Relaxed crystal structures

LiNb8O14 (Pbam), relaxed in r2SCAN:
{"group": "Pbam", "cell": {"a": 9.162, "b": 10.303, "c": 5.932}, "sites": [["Li", "2a", 0, 0, 0], ["Nb", "4g", 0.1201, 0.3332, 0], ["Nb", "4h", 0.1118, 0.8385, 0.5], ["Nb", "8i", 0.1291, 0.5763, 0.2344], ["O", "2b", 0, 0, 0.5], ["O", "2d", 0, 0.5, 0.5], ["O", "4g", 0.236, 0.151, 0], ["O", "4h", 0.2344, 0.6785, 0.5], ["O", "8i", 0.0052, 0.7508, 0.2503], ["O", "8i", 0.2426, 0.9106, 0.251]]}

KV8O14 (Pmc21), relaxed in r2SCAN:
{"group": "Pmc2_1", "cell": {"a": 5.552, "b": 8.878, "c": 9.694}, "sites": [["K", "2a", 0, 0.249, 0], ["V", "2a", 0, 0.1335, 0.3172], ["V", "2a", 0, 0.3681, 0.684], ["V", "2b", 0.5, 0.1366, 0.8258], ["V", "2b", 0.5, 0.3592, 0.1479], ["V", "4c", 0.244, 0.1131, 0.5703], ["V", "4c", 0.2501, 0.3837, 0.4227], ["O", "2a", 0, 0.0028, 0.6588], ["O", "2a", 0, 0.5, 0.3438], ["O", "2b", 0.5, 0.0131, 0.6652], ["O", "2b", 0.5, 0.2484, 0.501], ["O", "2b", 0.5, 0.253, 0.0026], ["O", "2b", 0.5, 0.481, 0.3282], ["O", "4c", 0.2463, 0.2474, 0.7474], ["O", "4c", 0.246, 0.4925, 0.5838], ["O", "4c", 0.2467, 0.2583, 0.2548], ["O", "4c", 0.2488, 0.0042, 0.4126]]}

EuNb8O14 (Pbam), relaxed in r2SCAN:
{"group": "Pbam", "cell": {"a": 9.222, "b": 10.292, "c": 5.949}, "sites": [["Eu", "2a", 0, 0, 0], ["Nb", "4g", 0.1197, 0.3352, 0], ["Nb", "4h", 0.1161, 0.8369, 0.5], ["Nb", "8i", 0.1258, 0.5766, 0.2312], ["O", "2b", 0, 0, 0.5], ["O", "2d", 0, 0.5, 0.5], ["O", "4g", 0.2344, 0.1504, 0], ["O", "4h", 0.2335, 0.6805, 0.5], ["O", "8i", 0.0053, 0.7535, 0.2463], ["O", "8i", 0.2379, 0.9141, 0.2456]]}

LiV8O14 (Pm), relaxed in r2SCAN:
{"group": "Pm", "cell": {"a": 8.819, "b": 5.545, "c": 9.675, "beta": 90.38}, "sites": [["Li", "1a", 0, 0, 0], ["Li", "1a", 0.4956, 0, 0.5579], ["V", "1a", 0.0099, 0, 0.3421], ["V", "1a", 0.2831, 0, 0.8461], ["V", "1a", 0.5157, 0, 0.2111], ["V", "1a", 0.785, 0, 0.7243], ["V", "1b", 0.0191, 0.5, 0.8602], ["V", "1b", 0.2911, 0.5, 0.3836], ["V", "1b", 0.513, 0.5, 0.7053], ["V", "1b", 0.7892, 0.5, 0.1772], ["V", "2c", 0.0365, 0.2442, 0.6022], ["V", "2c", 0.2664, 0.248, 0.1115], ["V", "2c", 0.5335, 0.2448, 0.9598], ["V", "2c", 0.7599, 0.2494, 0.4587], ["O", "1a", 0.1356, 0, 0.1797], ["O", "1a", 0.1495, 0, 0.688], ["O", "1a", 0.6355, 0, 0.387], ["O", "1a", 0.6494, 0, 0.8781], ["O", "1b", 0.1377, 0.5, 0.6967], ["O", "1b", 0.1664, 0.5, 0.202], ["O", "1b", 0.3963, 0.5, 0.027], ["O", "1b", 0.3984, 0.5, 0.5286], ["O", "1b", 0.637, 0.5, 0.865], ["O", "1b", 0.6648, 0.5, 0.3655], ["O", "1b", 0.8961, 0.5, 0.5376], ["O", "1b", 0.8998, 0.5, 0.0385], ["O", "2c", 0.1383, 0.2452, 0.4431], ["O", "2c", 0.152, 0.2427, 0.9442], ["O", "2c", 0.3863, 0.247, 0.277], ["O", "2c", 0.4027, 0.2456, 0.7807], ["O", "2c", 0.6413, 0.2494, 0.1217], ["O", "2c", 0.6509, 0.2425, 0.6213], ["O", "2c", 0.8855, 0.2455, 0.2912], ["O", "2c", 0.905, 0.2451, 0.7841]]}

NaV8O14 (Pmc21), relaxed in r2SCAN:
{"group": "Pmc2_1", "cell": {"a": 5.544, "b": 9.657, "c": 8.795}, "sites": [["Na", "2a", 0, 0.2443, 0], ["V", "2a", 0, 0.0678, 0.3745], ["V", "2a", 0, 0.4333, 0.6074], ["V", "2b", 0.5, 0.0801, 0.1082], ["V", "2b", 0.5, 0.3995, 0.8831], ["V", "4c", 0.2435, 0.1763, 0.6266], ["V", "4c", 0.2494, 0.3259, 0.3547], ["O", "2a", 0, 0.0941, 0.7451], ["O", "2a", 0, 0.4047, 0.2378], ["O", "2b", 0.5, 0.0825, 0.7294], ["O", "2b", 0.5, 0.2482, 0.4915], ["O", "2b", 0.5, 0.2538, 0.9914], ["O", "2b", 0.5, 0.4212, 0.2576], ["O", "4c", 0.2453, 0.0012, 0.4953], ["O", "4c", 0.2455, 0.1644, 0.2435], ["O", "4c", 0.2462, 0.3357, 0.7367], ["O", "4c", 0.2457, 0.4953, 0.4824]]}

NaNb8O14 (Pbam), relaxed in r2SCAN:
{"group": "Pbam", "cell": {"a": 9.25, "b": 10.285, "c": 5.916}, "sites": [["Na", "2a", 0, 0, 0], ["Nb", "4g", 0.1208, 0.333, 0], ["Nb", "4h", 0.1129, 0.839, 0.5], ["Nb", "8i", 0.1278, 0.5763, 0.234], ["O", "2b", 0, 0, 0.5], ["O", "2d", 0, 0.5, 0.5], ["O", "4g", 0.2402, 0.1535, 0], ["O", "4h", 0.2331, 0.6781, 0.5], ["O", "8i", 0.0054, 0.7514, 0.2498], ["O", "8i", 0.2438, 0.9106, 0.2521]]}

LiNb8O14 (Pmc21), relaxed in r2SCAN:
{"group": "Pmc2_1", "cell": {"a": 5.893, "b": 10.258, "c": 9.355}, "sites": [["Li", "2a", 0, 0.7424, 0.111], ["Nb", "2a", 0, 0.0816, 0.1213], ["Nb", "2a", 0, 0.4185, 0.8824], ["Nb", "2b", 0.5, 0.5881, 0.1112], ["Nb", "2b", 0.5, 0.9076, 0.8862], ["Nb", "4c", 0.2335, 0.3261, 0.13], ["Nb", "4c", 0.2349, 0.1736, 0.8768], ["O", "2b", 0.5, 0.7514, 0.0017], ["O", "2b", 0.5, 0.2526, 0.0004], ["O", "2a", 0, 0.8987, 0.2391], ["O", "2a", 0, 0.591, 0.7548], ["O", "2b", 0.5, 0.4306, 0.2344], ["O", "2b", 0.5, 0.0737, 0.7711], ["O", "4c", 0.2523, 0.5014, 0.0047], ["O", "4c", 0.2509, 0.9995, 0.9936], ["O", "4c", 0.2449, 0.6629, 0.2407], ["O", "4c", 0.2564, 0.8418, 0.7521]]}
